Relaxed surfaces of NaYI4 (P2/m)

Miller indices refer to the conventional cell with roughly a = 7.6 Å, b = 4.4 Å, c = 8.0 Å, beta = 90.2°. A slab's termination, or an adsorbate's site, needn't be the most stable one. Unless it was free, the lattice is the bulk crystal's, which may come from another functional.

A (100) slab (8 I, 2 Na and 2 Y atoms), relaxed in r2SCAN+rVV10:
12
Lattice="4.3702 0 0 0 7.7638 0 0 0 25.7593" pbc="T T F"
I 0 5.098 7.624
I 2.185 1.451 7.677
Na 0 0.002 9.41
Y 2.185 3.879 9.409
I 0 2.669 11.186
I 2.185 6.315 11.151
I 2.185 1.438 14.609
I 0 5.083 14.573
Na 0 7.751 16.349
Y 2.185 3.874 16.35
I 0 2.655 18.135
I 2.185 6.301 18.082

A (100) slab (12 I, 3 Na and 3 Y atoms), relaxed in r2SCAN+rVV10 with the first 6 atoms held:
18
Lattice="4.3702 0 0 0 7.7638 0 0 0 32.6734" pbc="T T F"
I 2.185 1.459 14.585
I 0 5.067 14.564
Y 2.185 3.871 16.337
Na 0 7.753 16.337
I 0 2.675 18.109
I 2.185 6.283 18.088
I 0 5.098 7.624
I 2.185 1.451 7.677
Na 0 0.002 9.41
Y 2.185 3.879 9.409
I 0 2.669 11.186
I 2.185 6.315 11.151
I 2.185 1.427 21.523
I 0 5.073 21.487
Y 2.185 3.863 23.264
Na 0 7.74 23.263
I 0 2.644 25.05
I 2.185 6.291 24.996
